Relaxed surfaces of Mo4O5 (I41/amd)

Miller indices refer to the conventional cell with roughly a = 5.8 Å, c = 24.6 Å. A slab's termination, or an adsorbate's site, needn't be the most stable one. Unless it was free, the lattice is the bulk crystal's, which may come from another functional.

A (110) slab (48 Mo and 60 O atoms, net moment 5.2 μB), relaxed in r2SCAN:
108
Lattice="8.272 0 0 -4.136 12.3788 0 0 0 25.093" pbc="T T F"
O -0.712 4.612 6
O 2.764 1.707 6.177
O -0.619 7.757 6.195
O -1.425 10.848 6.161
Mo 1.935 0.101 6.688
Mo 0.114 6.106 6.733
O 6.148 2.206 7.291
Mo 6.156 4.523 7.309
Mo -2.153 7.586 7.345
O 4.121 7.982 7.278
O 2.067 10.532 7.284
Mo 0.084 10.957 7.349
O 0.183 0.05 7.368
Mo 4.199 1.722 7.438
O 1.885 6.111 7.394
Mo 6.275 0.145 7.501
O 4.156 3.913 7.463
Mo 4.057 5.991 7.491
O -2.088 8.142 9.245
O 0.033 10.392 9.247
O 6.096 4.027 9.308
Mo 4.175 8.003 9.296
Mo 2.041 10.532 9.31
Mo 4.243 0.039 9.43
O 0.09 1.988 9.385
O 4.157 2.121 9.382
O 1.95 4.206 9.392
Mo 6.11 6.101 9.389
Mo 6.331 1.916 9.489
Mo 3.961 4.282 9.549
O 2.12 8.325 9.472
O 4.096 10.239 9.461
O 2.152 0.026 9.6
O -0.088 6.161 9.606
Mo 2.008 6.208 9.556
Mo -4.087 12.352 9.551
Mo -0.092 1.896 11.383
Mo 2.157 4.297 11.398
Mo 4.029 6.241 11.417
O 4.05 8.332 11.354
O 2.154 10.242 11.363
Mo 2.187 12.331 11.406
O 6.188 1.954 11.498
O 4.162 4.251 11.542
Mo 1.986 8.067 11.54
Mo 4.218 10.492 11.529
Mo 1.994 0.049 11.635
O 1.994 2.125 11.622
O 0.062 4.061 11.602
Mo 0.063 6.139 11.631
O 6.179 6.237 11.57
O -0.009 8.167 11.554
O -2.062 10.399 11.561
O 0.025 12.333 11.585
Mo 0.074 0.049 13.458
O 0.074 2.125 13.471
O 2.006 4.061 13.491
Mo 2.005 6.139 13.462
O 4.161 6.237 13.523
O 2.077 8.167 13.539
O 4.13 10.399 13.532
O 2.043 12.333 13.508
O 4.152 1.954 13.595
O 6.178 4.251 13.551
Mo 0.082 8.067 13.553
Mo -2.15 10.492 13.564
Mo 2.16 1.896 13.71
Mo -0.089 4.297 13.695
Mo -1.961 6.241 13.676
O -1.982 8.332 13.739
O -0.086 10.242 13.73
Mo -0.119 12.331 13.687
O 8.188 0.026 15.493
Mo 6.379 4.282 15.544
Mo 0.06 6.208 15.537
O 2.156 6.161 15.487
Mo -2.117 12.352 15.542
Mo 4.009 1.916 15.604
O -0.052 8.325 15.621
O -2.028 10.239 15.632
Mo 6.097 0.039 15.663
O 1.978 1.988 15.708
O 6.183 2.121 15.711
O 0.118 4.206 15.701
Mo 4.23 6.101 15.704
O 4.244 4.027 15.785
Mo -2.107 8.003 15.797
O 4.156 8.142 15.848
O 2.035 10.392 15.846
Mo 0.027 10.532 15.783
Mo 4.065 0.145 17.592
O 6.184 3.913 17.63
Mo -1.989 5.991 17.602
O 1.885 0.05 17.725
Mo 6.141 1.722 17.655
O 0.183 6.111 17.699
Mo 4.221 7.586 17.748
Mo 1.984 10.957 17.744
O 4.192 2.206 17.802
Mo 4.184 4.523 17.784
O -2.053 7.982 17.815
O 0.001 10.532 17.809
Mo 0.133 0.101 18.405
Mo 1.954 6.106 18.36
O 7.576 1.707 18.916
O 2.687 7.757 18.898
O 3.493 10.848 18.932
O 2.78 4.612 19.093

A (001) slab (16 Mo and 20 O atoms, net moment 1.8 μB), relaxed in r2SCAN with the first 18 atoms held:
36
Lattice="5.8492 0 0 0 5.8492 0 0 0 27.0342" pbc="T T F"
O 0 0.112 11.383
O 0 2.812 11.383
O 2.925 0.003 11.558
O 2.925 2.922 11.558
Mo 1.555 1.462 11.657
Mo 4.294 1.462 11.657
Mo 0 0.122 13.479
Mo 0 2.802 13.479
O 1.462 4.387 13.517
O 4.387 4.387 13.517
Mo 2.925 0.122 13.555
Mo 2.925 2.802 13.555
Mo 1.369 1.462 15.378
Mo 4.48 1.462 15.378
O 0 0.003 15.477
O 0 2.922 15.477
O 2.925 0.112 15.651
O 2.925 2.812 15.651
O 3.147 0.273 6.947
Mo 3.531 4.386 8.043
Mo 3.009 1.485 8.248
O 1.311 4.333 8.527
Mo 5.568 3.098 8.888
O 1.336 1.416 9.161
Mo 5.811 5.494 9.302
O 4.497 1.424 9.533
O 4.28 4.296 9.82
O 4.521 1.477 17.431
O 1.429 1.449 17.769
O 4.304 4.271 17.858
Mo 3.044 0.094 17.987
Mo 3.063 2.683 18.214
O 1.776 4.311 18.553
Mo 5.645 1.446 19.038
Mo 5.732 4.218 19.098
O 0.278 0.151 20.183

A (112) slab (48 Mo and 60 O atoms, net moment 2.9 μB), relaxed in r2SCAN with the first 40 atoms held:
108
Lattice="8.272 0 0 0 13.0515 0 0 0 25.7904" pbc="T T F"
O 4.134 1.203 10.626
O 0.002 7.728 10.626
O 1.989 3.217 11.213
O 2.147 9.742 11.213
O 6.206 3.356 11.345
O 6.202 9.882 11.345
Mo 8.206 3.43 11.437
Mo 4.202 9.955 11.437
Mo 1.981 5.207 11.87
Mo 2.155 11.732 11.87
O 4.136 5.215 11.964
O 0 11.741 11.964
Mo 6.291 5.223 12.058
Mo 6.117 11.749 12.058
Mo 4.07 0.475 12.492
Mo 0.066 7.001 12.492
O 2.07 0.549 12.583
O 2.066 7.074 12.583
O 6.125 0.688 12.716
O 6.283 7.214 12.716
O 4.215 2.511 13.325
O 8.27 2.702 13.303
Mo 6.27 2.816 13.274
O 8.193 9.037 13.325
O 4.138 9.228 13.303
Mo 6.138 9.342 13.274
O 2.068 4.56 13.926
Mo 8.185 4.623 13.856
O 2.068 11.085 13.926
Mo 4.223 11.149 13.856
Mo 4.223 4.497 13.996
Mo 8.185 11.022 13.996
O 4.215 0.083 14.527
O 4.138 6.418 14.549
O 8.193 6.609 14.527
O 8.27 12.943 14.549
Mo 6.138 6.304 14.578
Mo 6.27 12.829 14.578
O 6.125 1.906 15.136
O 6.283 8.432 15.136
O 5.52 5.619 6.346
O 6.888 12.145 6.346
O 6.828 2.034 7.351
O 2.067 4.759 7.411
O 5.58 8.56 7.351
O 2.069 11.285 7.411
Mo 6.07 0.342 7.48
Mo 4.064 5.262 7.544
Mo 6.338 6.868 7.48
Mo 0.072 11.788 7.544
O 4.295 0.028 8.084
O 8.113 6.553 8.084
Mo 2.123 0.095 8.182
Mo 2.013 6.621 8.182
Mo 0.018 1.629 8.533
Mo 4.118 8.155 8.533
O 2.059 2.067 8.791
O 2.077 8.593 8.791
O 4.137 4.091 9.17
O 8.271 10.617 9.17
Mo 2.131 4.169 9.32
Mo 2.005 10.695 9.32
O 0.085 3.807 9.388
O 4.051 10.333 9.388
Mo 4.084 5.971 9.959
Mo 0.052 12.497 9.959
Mo 0.008 5.787 10.108
O 6.158 5.873 10.136
Mo 4.128 12.313 10.108
O 6.25 12.399 10.136
O 0.064 1.438 10.576
O 4.072 7.963 10.576
Mo 2.14 1.115 10.653
Mo 1.996 7.641 10.653
O 2.017 2.033 15.16
O 2.119 8.559 15.16
Mo 4.027 2.058 15.396
Mo 0.109 8.584 15.396
Mo 6.149 3.875 15.725
Mo 6.259 10.401 15.725
O 0.041 3.916 15.894
Mo 2.233 3.925 15.927
O 4.095 10.442 15.894
Mo 1.903 10.451 15.927
Mo 4.324 5.718 16.45
Mo 8.084 12.244 16.45
O 6.325 5.714 16.536
O 6.083 12.239 16.536
O 2.18 5.843 16.85
O 1.956 12.369 16.85
Mo 2.09 1.515 17.051
Mo 2.046 8.041 17.051
O 0.114 1.127 17.337
O 4.022 7.653 17.337
O 4.057 1.403 17.374
O 0.079 7.928 17.374
Mo 0.136 3.034 17.582
Mo 4 9.56 17.582
Mo 4.466 3.308 17.681
Mo 7.941 9.834 17.681
O 6.338 3.122 17.782
O 6.07 9.648 17.782
Mo 2.095 4.494 18.4
Mo 2.041 11.02 18.4
O 4.071 5.033 18.464
O 0.065 11.558 18.464
O 0.378 4.115 19.131
O 3.758 10.641 19.131

A (211) slab (64 Mo and 80 O atoms, net moment 4 μB), relaxed in r2SCAN with the first 59 atoms held:
144
Lattice="13.0515 0 0 -3.9321 12.4741 0 0 0 25.8691" pbc="T T F"
O 9.226 4.967 10.78
Mo 4.568 5.669 10.933
Mo 9.183 11.751 10.879
Mo 2.53 11.883 10.925
O -1.883 12.382 11.108
O 6.558 6.287 11.158
O 4.452 12.377 11.188
O 0.033 6.234 11.308
Mo 2.16 6.809 11.356
Mo 4.085 0.645 11.521
Mo 8.686 6.765 11.48
O 12.396 1.165 11.634
Mo 7.656 1.684 11.747
Mo -0.878 8.039 11.788
Mo 5.648 7.995 11.912
O 7.776 8.57 11.96
O 3.357 2.427 12.08
O 1.25 8.517 12.11
O 9.692 2.422 12.16
Mo 9.766 9.192 12.171
Mo 5.278 2.92 12.343
Mo 3.241 9.135 12.335
Mo 11.678 3.053 12.389
O 0.547 3.602 12.493
O -1.417 9.837 12.488
O 5.108 9.836 12.491
O 7.264 3.556 12.558
Mo 9.3 4.39 12.698
O 4.56 4.866 12.935
O 2.594 11.103 12.935
O 9.119 11.103 12.935
Mo -0.181 5.341 13.171
O 1.855 6.176 13.311
O 8.572 6.129 13.376
O 0.079 12.37 13.378
O 6.605 12.369 13.382
Mo 5.879 0.596 13.534
Mo 10.493 6.679 13.48
Mo 3.841 6.811 13.527
Mo 12.404 0.539 13.698
O -0.572 7.309 13.709
O 7.869 1.214 13.759
O 5.762 7.305 13.789
O 1.343 1.162 13.909
Mo 3.471 1.736 13.957
Mo 9.997 1.693 14.081
Mo 1.464 8.047 14.122
O 9.775 8.567 14.235
Mo 5.034 9.086 14.348
Mo 0.433 2.966 14.389
Mo 6.959 2.923 14.513
O 9.087 3.497 14.561
O 2.561 3.445 14.711
O 0.736 9.829 14.681
O 7.071 9.824 14.761
Mo 4.551 4.063 14.936
Mo 2.657 10.322 14.944
Mo 9.056 10.455 14.99
O -0.107 4.765 15.089
O 1.957 1.299 7.266
O 1.873 11.124 7.512
O 3.131 4.07 7.815
O 6.389 5.456 7.867
O 4.055 9.115 8.05
Mo 1.352 2.868 8.084
O 7.938 10.249 8.114
O 5.203 11.684 8.16
O 0.81 4.966 8.362
Mo 4.878 4.523 8.511
Mo 3.448 10.892 8.515
Mo -3.29 10.83 8.637
O -1.274 11.344 8.697
Mo -0.981 4.679 8.777
Mo 0.874 12.011 8.855
Mo 2.664 5.689 9.035
O 10.981 6.278 8.971
Mo 7.24 11.933 8.983
O 10.426 1.255 9.07
Mo 1.74 0.743 9.154
Mo 6.219 6.763 9.252
Mo 8.353 0.613 9.381
O 3.808 1.203 9.49
O 2.069 7.542 9.451
O 8.338 7.46 9.534
Mo 12.333 1.691 9.637
Mo 3.999 8.027 9.652
Mo 5.828 1.724 9.756
Mo 10.382 8.043 9.798
O -0.767 8.585 9.827
O 7.656 2.455 9.874
O 6.011 8.667 9.906
O 1.125 2.502 9.994
Mo 8.006 9.427 10.058
O 5.188 3.696 10.197
O 11.621 3.601 10.313
O 3.251 10.041 10.293
Mo -1.473 10.344 10.559
O 0.575 11.203 10.641
O 7.222 11.209 10.746
O 2.7 4.895 10.815
Mo 11.091 5.593 11.089
Mo 11.084 4.116 14.736
O 6.422 4.84 15.053
O -2.03 10.949 15.066
O 4.62 11.056 15.207
Mo 6.643 11.876 15.299
O 10.51 6.042 15.531
O 3.921 5.956 15.559
O 1.855 12.224 15.69
Mo 1.128 0.19 15.821
O 3.148 0.982 15.942
O 7.893 7.276 15.878
O 9.859 1.156 16.04
O 1.429 7.23 15.987
Mo 5.102 1.724 16.098
Mo 11.767 1.788 16.134
Mo 3.262 8 16.217
Mo 9.796 8.005 16.174
O 0.816 2.233 16.329
O 6.994 2.195 16.413
O 5.318 8.65 16.43
Mo 0.707 9.042 16.433
Mo 2.885 2.895 16.627
O -1.373 8.494 16.656
Mo 7.497 9.083 16.747
O 11.077 3.633 16.762
Mo 6.409 4.081 16.845
Mo -2.278 10.288 16.896
Mo 4.285 10.277 16.983
O 6.507 10.91 17.209
Mo 10.021 5.312 17.259
Mo 1.724 11.205 17.299
Mo 4.183 5.279 17.379
Mo 8.244 11.923 17.4
O 8.26 4.806 17.614
O -0.068 10.561 17.575
Mo 7.687 6.883 17.786
O -2.876 12.02 17.774
O 3.583 7.04 17.875
O 5.988 5.713 18.015
O 11.726 1.051 18.081
O 2.89 4.114 18.079
O 3.345 11.298 18.288
O 7.343 8.451 18.679
